Relaxed structures from a DFT study of an O vacancy in amorphous In-Ga-Zn oxide (In:Ga:Zn = 3:1:1)

They can include metastable forms and reference structures, such as a clean host or a free molecule. Learned potentials proposed many of the starting structures, and made any amorphous part.

A periodic cell (Ga14In42O97Zn14, charge +2), relaxed in HSE06:
167
Lattice="12.9744 0 0 0 12.9744 0 0 0 12.9744" pbc="T T T"
O 5.341 2.864 0.146
O 9.121 6.837 0.073
O 2.848 7.897 0.161
O 1.528 0.832 0.37
In 3.345 1.925 0.516
O 10.035 4.234 0.512
In 0.929 6.936 0.451
O 11.843 2.439 0.578
O 4.414 0.204 0.678
O 8.134 1.498 0.732
In 10.548 11.707 0.84
O 0.269 5.021 1.03
O 12.424 10.718 1.145
O 6.091 7.512 1.278
In 1.036 12.122 1.343
In 9.967 2.255 1.441
Zn 5.168 5.623 1.409
O 11.819 7.401 1.501
In 6.217 9.654 1.527
O 2.424 10.673 1.487
In 6.93 2.954 1.606
Zn 8.964 5.504 1.58
O 6.985 5.006 1.684
Zn 3.341 7.685 2.089
O 9.515 10.479 2.163
O 10.332 0.277 2.268
O 3.527 5.754 2.336
O 6.751 11.623 2.321
In 5.289 0.014 2.47
O 2.846 2.342 2.469
O 1.321 7.724 2.462
Zn 12.246 5.722 2.594
In 12.711 9.118 2.57
O 4.336 9.236 2.734
O 8.773 3.13 2.885
O 5.802 1.918 3.046
Zn 6.99 6.974 3.007
O 8.959 6.768 3.051
In 2.501 4.189 3.207
In 8.642 12.092 3.21
O 0.49 12.896 3.219
Ga 3.053 10.525 3.275
O 7.097 9.082 3.422
O 3.57 12.355 3.465
In 9.28 8.92 3.606
Zn 11.617 0.452 3.742
O 11.139 4.792 3.855
O 0.804 5.161 3.903
O 1.223 10.159 3.867
In 2.135 0.991 3.958
O 11.37 8.694 4.078
Zn 1.516 6.888 4.237
Zn 5.031 8.57 4.492
O 8.367 0.583 4.647
Ga 5.185 2.532 4.649
O 4.077 4.027 4.715
O 6.003 6.755 4.678
O 1.401 2.758 4.843
In 9.757 5.962 4.844
O 8.94 10.701 4.834
O 11.188 1.993 4.899
In 9.033 2.565 4.852
In 12.507 3.737 5.024
O 3.274 7.456 4.953
Ga 0.379 11.438 4.978
O 11.59 11.909 4.966
Zn 7.072 10.374 5.103
O 3.706 10.283 5.162
O 3.878 1.393 5.298
O 9.032 7.83 5.525
Zn 4.174 12.389 5.451
In 4.355 5.831 5.694
O 1.629 12.606 5.694
O 6.644 2.625 5.764
O 8.617 4.487 5.792
O 6.023 11.875 5.811
In 2.18 9.055 5.939
O 0.716 7.446 5.988
In 11.73 8.26 6.049
O 6.13 9.045 6.242
In 7.248 7.317 6.41
O 0.415 10.11 6.375
In 10.19 11.311 6.422
In 7.381 0.455 6.496
In 2.731 2.906 6.462
O 11.122 6.298 6.491
Ga 7.09 4.133 6.76
O 2.596 5.141 6.94
In 11.344 1.446 7.026
O 9.225 1.851 7.06
O 12.403 3.273 7.062
O 5.957 5.63 7.113
In 4.926 10.385 7.235
Zn 0.891 6.034 7.293
O 10.928 9.59 7.448
O 8.421 11.811 7.377
Ga 2.07 12.736 7.473
O 3.869 12.217 7.561
O 4.357 3.45 7.674
O 3.34 9.096 7.658
O 2.002 1.532 7.826
O 11.487 12.466 7.753
O 8.126 6.685 8.224
O 6.405 0.953 8.306
In 10.154 6.176 8.306
In 12.859 10.298 8.356
O 7.221 3.628 8.554
Ga 3.445 4.828 8.693
Ga 5.575 2.659 8.825
O 12.817 5.643 8.81
O 1.365 11.685 8.824
In 9.098 2.445 9.093
O 0.839 8.512 9.145
O 5.86 10.744 9.13
O 11.319 1.831 9.232
In 12.299 3.679 9.151
Ga 2.672 8.368 9.15
O 3.322 6.599 9.322
Zn 10.141 9.297 9.296
In 7.789 11.764 9.307
O 10.199 4.392 9.386
In 6.643 5.792 9.425
In 4.921 12.81 9.358
O 2.016 3.899 9.493
O 10.819 7.58 9.64
Zn 2.533 2.005 9.651
O 9.121 0.284 9.908
In 11.145 12.767 9.878
O 4.443 1.776 10.014
O 5.008 4.44 9.967
O 11.608 10.665 9.983
O 8.59 10.035 10.114
In 12.727 7.03 10.34
O 1.182 0.903 10.546
Ga 1.865 12.184 10.562
O 5.884 7.485 10.666
O 3.531 8.989 10.688
O 3.659 12.016 10.81
In 5.733 9.538 10.857
O 6.563 12.63 10.975
O 8.779 2.687 11.113
Ga 1.601 4.319 11.244
O 7.618 5.46 11.194
O 12.889 3.518 11.335
In 3.73 6.938 11.406
In 9.462 4.699 11.46
O 1.563 6.118 11.496
In 8.172 0.765 11.799
Ga 4.775 3.939 11.769
O 1.292 10.99 11.846
O 11.393 5.83 11.852
In 12.336 10.225 11.903
Ga 8.812 10.092 11.957
O 11.73 12.621 11.99
In 12.936 1.413 12.146
O 2.95 3.434 12.094
O 12.762 8.182 12.102
Zn 5.099 12.254 12.208
O 10.436 9.358 12.437
O 4.875 5.638 12.464
In 7.112 7.039 12.462
O 7.289 9.242 12.476
O 8.979 11.845 12.493
In 2.95 9.931 12.587
O 4.994 10.322 12.735
Ga 10.835 7.501 12.86
Ga 11.934 4.27 12.952

A periodic cell (Ga14In42O97Zn14, charge +2), relaxed in r2SCAN:
167
Lattice="12.9744 0 0 0 12.9744 0 0 0 12.9744" pbc="T T T"
O 5.37 2.714 0.03
Ga 11.935 4.224 -0.001
O 9.057 6.664 0.075
O 2.886 7.857 0.188
O 1.582 0.746 0.289
In 3.409 1.81 0.534
O 10.049 4.167 0.5
In 0.965 6.881 0.487
O 11.899 2.398 0.649
O 8.123 1.402 0.742
O 4.482 0.101 0.846
In 10.507 11.696 0.812
O 0.257 4.976 1.067
O 12.375 10.668 1.125
O 5.96 7.452 1.257
In 0.99 12.08 1.294
In 9.961 2.199 1.398
Zn 5.074 5.564 1.421
In 6.881 2.881 1.549
O 11.726 7.333 1.535
In 6.222 9.625 1.456
O 2.358 10.606 1.464
O 6.899 4.953 1.622
Zn 8.92 5.334 1.668
O 6.83 11.602 2.142
Zn 3.353 7.685 2.16
O 9.525 10.453 2.159
O 10.332 0.256 2.251
O 3.398 5.725 2.252
O 2.81 2.306 2.447
O 1.287 7.737 2.448
In 12.635 9.076 2.547
Zn 12.138 5.668 2.584
O 4.332 9.274 2.74
In 5.368 12.872 2.701
O 8.753 3.206 2.79
O 5.772 1.906 3.041
O 8.884 6.704 3.047
Zn 6.92 6.956 2.97
In 2.41 4.155 3.175
Ga 3.019 10.511 3.226
In 8.607 12.079 3.201
O 0.463 12.826 3.205
O 7.062 8.993 3.315
O 3.509 12.3 3.501
In 9.189 8.916 3.604
Zn 11.596 0.439 3.726
In 2.11 0.952 3.941
O 11.038 4.713 3.851
O 0.7 5.143 3.879
O 1.254 10.103 3.915
O 11.307 8.687 4.073
Zn 1.425 6.852 4.2
Zn 5.26 8.79 4.445
O 8.569 0.633 4.63
Ga 5.117 2.547 4.616
O 4.032 4.06 4.678
O 5.964 6.865 4.711
In 9.115 2.647 4.762
O 1.365 2.745 4.805
In 9.729 5.984 4.844
O 3.189 7.443 4.807
O 8.911 10.697 4.827
O 11.218 1.983 4.895
In 12.482 3.747 5.043
Ga 0.355 11.416 4.965
O 11.572 11.905 4.957
O 6.107 12.31 5.194
O 3.828 1.393 5.289
O 3.796 10.253 5.27
O 9.029 7.862 5.541
Zn 4.189 12.362 5.481
O 6.589 2.66 5.732
In 4.289 5.891 5.656
Zn 7.194 10.737 5.653
O 1.595 12.58 5.696
O 8.594 4.49 5.781
In 2.119 9.015 5.825
O 0.647 7.41 5.962
In 11.673 8.265 6.052
O 6.216 9.21 6.329
In 7.36 0.656 6.398
In 2.678 2.894 6.44
In 7.231 7.362 6.426
O 0.355 10.082 6.37
In 10.16 11.329 6.402
O 11.113 6.261 6.479
Ga 7.05 4.158 6.732
O 2.524 5.134 6.926
In 11.328 1.428 7.027
O 9.202 1.86 7.057
O 12.418 3.249 7.08
O 5.911 5.651 7.105
O 8.199 11.753 7.215
Zn 0.808 6.017 7.278
In 4.696 10.189 7.348
O 10.851 9.593 7.46
O 3.893 12.157 7.528
Ga 2.065 12.693 7.463
O 4.309 3.436 7.643
O 3.199 8.845 7.615
O 2.002 1.485 7.823
O 11.42 12.431 7.765
O 8.117 6.671 8.218
O 6.363 0.927 8.279
In 10.159 6.139 8.316
In 12.803 10.293 8.358
O 7.182 3.612 8.522
Ga 3.375 4.789 8.673
Ga 5.526 2.643 8.799
O 12.738 5.641 8.805
O 1.404 11.606 8.812
In 9.066 2.444 9.099
O 5.776 10.691 9.116
O 11.292 1.803 9.235
In 12.319 3.642 9.175
Ga 2.542 8.266 9.183
O 0.726 8.491 9.19
In 7.711 11.747 9.232
Zn 10.082 9.262 9.291
O 10.181 4.358 9.413
In 6.598 5.756 9.388
O 3.243 6.528 9.352
In 4.883 12.781 9.389
O 1.932 3.847 9.486
Zn 2.484 1.958 9.657
O 10.757 7.558 9.682
O 9.056 0.244 9.841
O 4.952 4.392 9.931
In 11.102 12.755 9.919
O 4.397 1.759 10.004
O 11.548 10.647 10.003
O 8.502 10.002 10.061
In 12.67 6.984 10.395
O 1.079 0.856 10.479
Ga 1.825 12.159 10.569
O 5.828 7.418 10.654
O 3.475 8.954 10.651
In 5.731 9.48 10.855
O 3.618 12.027 10.873
O 6.5 12.568 10.967
O 8.769 2.631 11.138
O 7.541 5.349 11.165
Ga 1.603 4.264 11.271
O 12.869 3.488 11.36
In 3.721 6.886 11.422
In 9.428 4.691 11.483
O 1.553 6.061 11.522
Ga 4.755 3.85 11.722
In 8.12 0.707 11.782
O 1.237 10.965 11.845
O 11.386 5.806 11.872
Ga 8.779 10.014 11.912
In 12.297 10.139 11.905
O 11.684 12.621 12.028
O 2.938 3.334 12.088
In 12.936 1.391 12.158
O 12.802 8.14 12.158
Zn 5.093 12.228 12.298
O 10.385 9.237 12.396
O 8.961 11.774 12.418
O 4.865 5.538 12.457
In 7.026 6.887 12.49
O 7.279 9.132 12.457
In 2.915 9.885 12.558
O 4.974 10.273 12.704
Ga 10.752 7.408 12.899

A periodic cell (Ga14In42O97Zn14, charge +2), relaxed in HSE06:
167
Lattice="12.9744 0 0 0 12.9744 0 0 0 12.9744" pbc="T T T"
O 5.3 2.816 0.131
O 9.081 6.806 0.071
O 2.822 7.861 0.186
O 1.483 0.807 0.365
In 3.301 1.891 0.511
O 9.993 4.195 0.493
In 0.902 6.907 0.461
O 11.797 2.402 0.557
O 4.358 0.163 0.673
O 8.084 1.471 0.706
In 10.495 11.667 0.857
O 0.22 4.99 1.014
O 6.014 7.464 1.19
O 12.383 10.688 1.15
In 1.005 12.088 1.326
In 9.921 2.206 1.413
Zn 5.107 5.599 1.357
O 11.765 7.366 1.501
In 6.198 9.614 1.456
O 2.405 10.657 1.486
In 6.882 2.926 1.589
Zn 8.922 5.459 1.569
O 6.923 4.98 1.709
Zn 3.306 7.663 2.17
O 9.472 10.447 2.182
O 10.28 0.243 2.27
O 3.466 5.718 2.287
O 6.72 11.597 2.251
O 2.82 2.32 2.464
O 1.265 7.705 2.457
In 5.263 12.954 2.452
Zn 12.171 5.677 2.57
In 12.659 9.088 2.572
O 4.332 9.234 2.721
O 8.731 3.099 2.851
Zn 6.937 6.914 2.94
O 5.772 1.885 3.039
O 8.919 6.705 3.049
In 2.462 4.169 3.198
In 8.552 12.023 3.234
O 0.478 12.865 3.204
O 7.079 8.963 3.278
Ga 3.058 10.505 3.265
O 3.562 12.329 3.482
In 9.192 8.879 3.61
Zn 11.595 0.412 3.714
O 11.081 4.734 3.839
In 2.111 0.971 3.946
O 0.736 5.112 3.868
O 1.246 10.116 3.879
O 11.312 8.675 4.068
Zn 1.404 6.841 4.232
Zn 5.318 8.779 4.418
Ga 5.138 2.523 4.625
O 8.341 0.544 4.658
O 4.057 4.035 4.694
O 5.966 6.829 4.674
In 9.015 2.53 4.805
O 1.369 2.739 4.832
In 9.702 5.908 4.829
O 11.153 1.951 4.888
O 3.167 7.414 4.852
O 8.962 10.661 4.857
O 11.616 11.873 4.934
In 12.468 3.705 5.007
Ga 0.402 11.409 4.972
O 3.762 10.251 5.183
O 3.837 1.392 5.29
O 9.01 7.797 5.53
Zn 4.159 12.396 5.464
In 4.309 5.878 5.628
O 1.626 12.598 5.682
O 6.586 2.59 5.764
O 8.56 4.431 5.757
In 2.168 9.003 5.864
Zn 7.373 10.581 5.866
O 5.991 11.963 5.929
O 0.637 7.42 5.99
In 11.643 8.19 6.029
O 6.216 9.106 6.328
In 7.215 7.285 6.404
O 0.457 10.111 6.383
In 10.262 11.303 6.403
In 7.343 0.548 6.521
In 2.692 2.892 6.454
O 11.063 6.226 6.478
Ga 7.034 4.111 6.74
O 2.56 5.126 6.925
In 11.307 1.444 7.018
O 12.358 3.26 7.049
O 9.176 1.815 7.057
O 5.903 5.608 7.075
In 4.806 10.35 7.228
Zn 0.85 6.009 7.289
O 8.37 11.709 7.308
O 10.936 9.563 7.428
Ga 2.008 12.722 7.476
O 3.297 8.991 7.623
O 3.801 12.2 7.581
O 4.317 3.408 7.67
O 11.447 12.471 7.733
O 1.938 1.521 7.817
O 8.091 6.638 8.208
In 10.119 6.133 8.306
O 6.41 0.945 8.37
In 12.881 10.207 8.355
O 7.19 3.612 8.531
Ga 3.409 4.794 8.665
Ga 5.537 2.654 8.85
O 12.771 5.613 8.805
O 1.315 11.663 8.829
In 9.056 2.419 9.087
In 12.272 3.646 9.146
Ga 2.647 8.294 9.139
O 5.814 10.717 9.102
O 11.283 1.802 9.226
O 0.818 8.443 9.156
O 3.307 6.543 9.334
Zn 10.135 9.278 9.275
In 7.736 11.744 9.279
O 10.164 4.351 9.383
In 6.6 5.76 9.408
In 4.881 12.787 9.352
O 1.977 3.875 9.482
Zn 2.489 1.978 9.641
O 10.789 7.553 9.62
O 9.088 0.239 9.87
O 4.993 4.376 9.946
In 11.121 12.731 9.865
O 4.395 1.745 10.018
O 11.603 10.63 9.957
O 8.582 10.031 10.07
In 12.683 6.985 10.352
O 1.146 0.87 10.54
O 5.848 7.453 10.636
Ga 1.83 12.15 10.563
O 3.486 8.947 10.677
In 5.679 9.506 10.826
O 3.624 11.978 10.8
O 6.526 12.581 10.97
O 8.733 2.644 11.102
Ga 1.567 4.291 11.236
O 7.592 5.432 11.168
O 12.854 3.489 11.324
In 9.426 4.66 11.448
In 3.688 6.906 11.422
O 1.526 6.088 11.499
Ga 4.73 3.874 11.742
In 8.133 0.722 11.78
O 11.349 5.801 11.839
Ga 8.785 10.074 11.915
In 12.297 10.2 11.898
O 1.26 10.957 11.854
O 11.698 12.578 11.974
In 12.896 1.378 12.133
O 2.906 3.384 12.074
O 12.723 8.153 12.107
Zn 5.056 12.221 12.203
O 4.834 5.573 12.419
In 7.086 7.015 12.42
O 7.261 9.219 12.419
O 10.397 9.331 12.422
O 8.956 11.818 12.476
In 2.913 9.884 12.595
O 4.957 10.284 12.704
Ga 11.894 4.235 12.936
Ga 10.795 7.473 12.858

A periodic cell (Ga14In42O97Zn14, charge +2), relaxed in r2SCAN:
167
Lattice="12.9744 0 0 0 12.9744 0 0 0 12.9744" pbc="T T T"
Ga 11.951 4.238 0.037
O 8.988 6.65 0.072
O 3.01 7.808 0.162
O 1.54 0.797 0.337
In 1.096 6.83 0.515
O 4.549 0.306 0.614
In 3.304 1.914 0.578
O 10.077 4.213 0.556
O 8.001 1.526 0.703
O 11.863 2.402 0.672
O 5.104 3.18 0.675
In 10.466 11.716 0.808
O 0.296 4.957 1.079
O 12.368 10.667 1.131
O 5.829 7.416 1.207
In 9.904 2.184 1.329
Zn 5.031 5.169 1.278
In 1 12.064 1.269
In 6.246 9.601 1.429
O 11.734 7.314 1.521
O 2.443 10.662 1.491
Zn 8.97 5.367 1.675
In 6.912 2.906 1.835
O 6.957 5.004 1.786
Zn 3.77 7.551 1.978
O 3.391 5.649 2.131
O 9.481 10.448 2.151
O 10.267 0.263 2.273
O 6.752 11.537 2.298
O 1.332 7.724 2.417
In 5.269 12.878 2.439
O 2.814 2.231 2.54
In 12.682 9.039 2.504
Zn 12.238 5.666 2.607
O 4.391 9.238 2.723
O 8.827 3.09 2.907
Zn 6.918 6.813 2.883
O 8.958 6.671 3.08
O 5.938 1.686 3.227
O 7.111 8.862 3.225
O 0.477 12.796 3.187
In 2.569 4.111 3.274
Ga 3.062 10.446 3.268
In 8.585 12.018 3.261
O 3.565 12.295 3.508
In 9.2 8.867 3.574
Zn 11.615 0.399 3.681
O 11.175 4.723 3.912
O 0.833 5.093 3.884
O 1.262 10.046 3.897
In 2.093 0.912 4.006
O 11.313 8.704 4.007
Zn 1.572 6.829 4.114
Zn 5.358 8.743 4.41
O 4.36 4.055 4.457
O 8.533 0.524 4.745
Ga 5.204 2.45 4.699
O 6.048 6.812 4.676
O 11.37 1.914 4.935
In 9.264 2.504 4.857
O 1.523 2.727 4.948
In 9.813 5.93 4.86
O 8.952 10.63 4.873
Ga 0.355 11.344 4.919
O 11.581 11.858 4.913
In 12.629 3.696 5.034
O 3.249 7.315 4.952
O 3.776 10.184 5.175
O 3.877 1.361 5.395
Zn 4.214 12.335 5.441
In 4.454 5.771 5.628
O 9.131 7.807 5.554
O 1.57 12.516 5.665
O 8.709 4.402 5.786
O 6.571 2.545 5.939
O 0.613 7.381 5.853
In 2.138 8.943 5.854
Zn 7.382 10.605 5.912
In 11.633 8.383 5.987
O 6.038 12.011 5.965
O 6.242 9.093 6.304
In 7.295 7.292 6.371
O 0.336 10.04 6.368
In 10.234 11.398 6.423
In 7.443 0.579 6.568
O 11.178 6.349 6.605
In 2.757 2.612 6.702
Ga 7.207 4.064 6.775
O 3.15 4.64 6.997
In 11.547 1.452 7.102
O 9.353 1.824 7.077
O 12.397 3.417 7.101
O 6.049 5.525 7.073
Zn 0.16 6.172 7.204
In 4.784 10.275 7.222
O 8.384 11.71 7.364
O 10.825 9.617 7.481
O 3.728 12.143 7.463
Ga 1.919 12.595 7.465
O 3.213 9.009 7.632
O 1.536 1.374 7.807
O 11.541 12.437 7.812
O 8.111 6.764 8.237
In 10.104 6.213 8.398
In 12.736 10.301 8.371
O 6.614 0.88 8.506
O 4.118 1.96 8.638
O 7.348 3.609 8.574
Ga 3.278 4.917 8.8
O 12.876 5.672 8.947
O 1.366 11.537 8.873
In 9.226 2.467 9.135
O 5.753 10.761 9.06
In 4.856 12.87 9.108
Ga 5.813 2.639 9.178
In 12.382 3.693 9.232
Ga 2.522 8.424 9.18
O 0.698 8.532 9.167
O 11.393 1.831 9.265
In 6.576 5.799 9.337
O 3.159 6.657 9.326
Zn 10.041 9.299 9.328
In 7.733 11.812 9.349
O 10.261 4.423 9.431
O 1.888 3.83 9.469
Zn 2.372 1.902 9.604
O 4.9 4.435 9.631
O 10.799 7.618 9.713
O 9.077 0.344 9.915
In 11.085 12.772 9.992
O 8.439 9.979 10.11
O 11.513 10.66 10.057
O 0.996 0.869 10.498
In 12.708 7.062 10.467
O 5.81 7.474 10.599
Ga 1.8 12.196 10.572
O 3.469 9.041 10.659
O 3.59 12.528 10.694
In 5.755 9.549 10.808
O 6.025 2.37 11.002
O 6.489 12.519 10.956
O 7.568 5.404 11.092
O 9.064 2.69 11.209
Ga 1.696 4.189 11.305
O 12.925 3.51 11.428
In 3.766 6.894 11.365
In 9.448 4.755 11.51
O 1.695 5.968 11.591
In 7.797 1.043 11.679
O 3.107 3.119 11.822
Ga 5 3.684 11.779
O 11.409 5.875 11.917
In 12.332 10.145 11.935
O 1.305 11.037 11.906
Ga 8.787 10.014 11.96
Zn 4.977 12.251 12.111
O 11.721 12.591 12.076
In 12.892 1.399 12.188
O 0.141 8.231 12.159
O 4.972 5.47 12.274
O 10.419 9.169 12.382
O 8.949 11.773 12.408
In 6.952 6.883 12.456
O 7.266 9.117 12.482
In 2.898 9.816 12.613
O 4.945 10.344 12.651
Ga 10.68 7.382 12.965

A periodic cell (Ga14In42O97Zn14, charge +2), relaxed in HSE06:
167
Lattice="12.9744 0 0 0 12.9744 0 0 0 12.9744" pbc="T T T"
Ga 11.934 4.242 0.017
O 8.981 6.682 0.073
O 2.987 7.818 0.166
O 1.518 0.787 0.363
O 10.061 4.22 0.542
In 1.071 6.847 0.498
O 4.533 0.299 0.62
In 3.29 1.899 0.592
O 11.838 2.406 0.631
O 8.016 1.57 0.674
O 5.108 3.165 0.692
In 10.466 11.707 0.827
O 0.261 4.985 1.055
O 12.367 10.667 1.126
O 5.854 7.424 1.186
In 9.908 2.187 1.334
Zn 5.058 5.159 1.268
In 0.996 12.056 1.294
In 6.254 9.605 1.425
O 11.688 7.335 1.521
O 2.444 10.672 1.491
Zn 8.957 5.402 1.649
In 6.924 2.899 1.844
O 6.963 4.985 1.822
Zn 3.804 7.541 1.95
O 3.437 5.646 2.158
O 9.508 10.452 2.195
O 10.273 0.259 2.272
O 6.758 11.543 2.3
O 1.255 7.693 2.417
In 5.272 12.871 2.431
O 2.794 2.23 2.54
In 12.641 9.032 2.506
Zn 12.244 5.684 2.601
O 4.391 9.237 2.71
O 8.835 3.046 2.915
Zn 6.924 6.818 2.891
O 8.957 6.673 3.09
O 5.925 1.68 3.213
O 7.114 8.872 3.214
O 0.489 12.797 3.195
In 2.592 4.109 3.263
Ga 3.06 10.436 3.27
In 8.587 12.001 3.282
O 3.585 12.283 3.513
In 9.193 8.863 3.6
Zn 11.617 0.379 3.695
O 11.204 4.764 3.941
O 0.86 5.055 3.876
O 1.261 10.037 3.888
In 2.104 0.902 4.006
O 11.303 8.702 4.029
Zn 1.545 6.815 4.118
Zn 5.365 8.77 4.407
O 4.348 4.032 4.476
Ga 5.208 2.433 4.697
O 6.013 6.836 4.67
O 8.528 0.508 4.756
O 11.355 1.915 4.94
In 9.251 2.484 4.859
O 1.509 2.693 4.948
In 9.798 5.923 4.863
O 8.954 10.627 4.898
Ga 0.377 11.329 4.929
O 11.605 11.843 4.93
In 12.632 3.672 5.01
O 3.211 7.279 4.979
O 3.78 10.153 5.176
O 3.877 1.358 5.396
Zn 4.22 12.324 5.449
In 4.447 5.758 5.613
O 9.086 7.778 5.553
O 1.596 12.502 5.661
O 8.702 4.386 5.765
O 6.58 2.528 5.926
O 0.598 7.369 5.872
In 2.154 8.914 5.87
In 11.659 8.381 5.992
Zn 7.399 10.605 5.965
O 6.042 12.003 5.989
O 6.244 9.098 6.327
In 7.258 7.285 6.362
O 0.378 10.028 6.377
In 10.249 11.405 6.43
In 7.442 0.569 6.577
O 11.142 6.375 6.625
In 2.75 2.619 6.676
Ga 7.204 4.051 6.763
O 3.159 4.624 7
O 6.046 5.51 7.032
In 11.521 1.482 7.104
O 9.345 1.836 7.077
O 12.401 3.437 7.088
Zn 0.104 6.117 7.189
In 4.787 10.266 7.24
O 8.405 11.724 7.382
O 10.867 9.633 7.463
O 3.736 12.124 7.469
Ga 1.935 12.598 7.458
O 3.218 9.008 7.647
O 1.573 1.377 7.795
O 11.52 12.477 7.804
O 8.064 6.755 8.224
In 10.045 6.229 8.391
In 12.774 10.285 8.372
O 6.618 0.866 8.509
O 7.341 3.6 8.558
O 4.139 1.943 8.657
Ga 3.285 4.915 8.798
O 1.356 11.563 8.865
O 12.919 5.659 8.965
In 9.224 2.477 9.12
O 5.758 10.758 9.078
In 4.859 12.87 9.098
Ga 5.811 2.646 9.185
In 12.354 3.71 9.232
Ga 2.535 8.405 9.192
O 0.715 8.535 9.188
O 11.392 1.85 9.258
In 6.559 5.798 9.341
O 3.174 6.649 9.345
Zn 10.076 9.329 9.319
O 10.252 4.443 9.405
In 7.737 11.834 9.362
O 1.917 3.832 9.487
Zn 2.374 1.908 9.587
O 4.913 4.442 9.606
O 10.796 7.621 9.669
O 9.088 0.357 9.927
O 11.552 10.673 10.039
In 11.085 12.778 9.976
O 8.482 10.021 10.096
In 12.678 7.066 10.442
O 1.035 0.871 10.523
O 5.798 7.481 10.609
Ga 1.811 12.189 10.57
O 3.468 9.024 10.677
O 3.607 12.488 10.676
In 5.717 9.546 10.808
O 6.025 2.394 11.007
O 6.512 12.549 10.967
O 7.603 5.471 11.067
O 9.035 2.723 11.168
Ga 1.694 4.19 11.309
O 12.925 3.511 11.42
In 3.761 6.881 11.386
In 9.442 4.76 11.498
O 1.715 5.962 11.615
In 7.792 1.087 11.664
Ga 4.983 3.668 11.812
O 3.098 3.128 11.867
O 11.377 5.875 11.894
Ga 8.79 10.032 11.944
In 12.335 10.152 11.927
O 1.314 11.01 11.887
O 11.724 12.597 12.049
O 0.08 8.208 12.145
Zn 4.989 12.264 12.104
In 12.897 1.39 12.187
O 4.982 5.46 12.263
In 6.968 6.926 12.431
O 10.419 9.182 12.358
O 8.966 11.767 12.438
O 7.259 9.147 12.461
In 2.908 9.825 12.624
O 4.943 10.349 12.649
Ga 10.678 7.399 12.947
